Relaxed point defects in Fe2TiSi (Fm-3m)

Each is one defect in a periodic cell, named by the atoms that it adds and removes. Nearby atoms may have rearranged, and its site needn't be the most stable one. Unless it was free, the lattice is the bulk crystal's, which may come from another functional.

One interstitial C atom (CFe32Si16Ti16, net moment 1.7 μB), relaxed in PBEsol with the lattice free:
65
Lattice="-5.718 5.6213 5.6214 -5.718 -5.6214 5.6214 5.718 -5.6213 5.6214" pbc="T T T"
Ti -2.84 -2.799 2.811
Si -0.015 -2.806 2.811
Ti 2.839 -2.801 2.811
Si -2.856 -0.007 2.811
Ti 0.001 -0.007 2.811
Ti -2.84 2.785 2.811
Fe -4.226 -4.196 4.243
Fe -1.431 -4.206 4.234
Fe 1.38 -4.204 4.235
Fe -4.286 -1.409 4.219
Fe -1.426 -1.401 4.229
Fe 1.432 -1.414 4.213
Fe -4.286 1.396 4.219
Fe -1.426 1.388 4.229
Si -5.687 -5.628 5.63
Ti -2.84 -5.628 5.641
Si -0.015 -5.628 5.633
Ti 2.839 -5.628 5.638
Si -2.85 -2.8 5.639
Ti -0.006 -2.799 5.64
Si 2.868 -2.834 5.605
Ti -2.879 -0.007 5.606
Si -2.85 2.787 5.639
Fe -4.286 -4.22 7.031
Fe -1.426 -4.21 7.038
Fe 1.432 -4.226 7.025
Fe 4.292 -4.234 7.014
Fe -4.338 -1.43 7.009
Fe -4.338 1.417 7.009
Fe -4.286 4.207 7.031
Fe -1.414 -1.386 7.053
Fe -1.414 1.373 7.053
Si 0.031 -8.43 8.433
Si -2.856 -5.628 8.433
Ti 0.001 -5.628 8.433
Si -5.733 -2.829 8.433
Ti -2.879 -2.833 8.433
Si 0.031 -2.825 8.433
Si -8.5 -0.007 8.433
Ti -5.834 -0.007 8.433
Si -3.307 -0.007 8.433
C -1.549 -0.007 8.433
Fe -1.426 -7.046 9.827
Fe -4.286 -4.22 9.835
Fe -1.426 -4.21 9.827
Fe -1.414 -1.386 9.812
Fe -1.414 1.373 9.812
Fe -9.944 -1.438 9.864
Fe -7.149 -1.429 9.855
Fe -4.338 -1.43 9.856
Ti -0.006 -8.456 11.226
Si -5.687 -5.628 11.235
Ti -2.84 -5.628 11.225
Si -0.015 -5.628 11.232
Si -2.85 -2.8 11.226
Ti -0.006 -2.799 11.226
Ti -5.724 -2.835 11.261
Fe -4.226 -7.06 12.622
Fe -1.431 -7.05 12.632
Fe -4.226 -4.196 12.622
Fe -1.431 -4.206 12.632
Fe -4.286 -1.409 12.646
Fe -1.426 -1.401 12.636
Fe -7.144 -1.425 12.66
Ti -5.378 -5.628 14.054
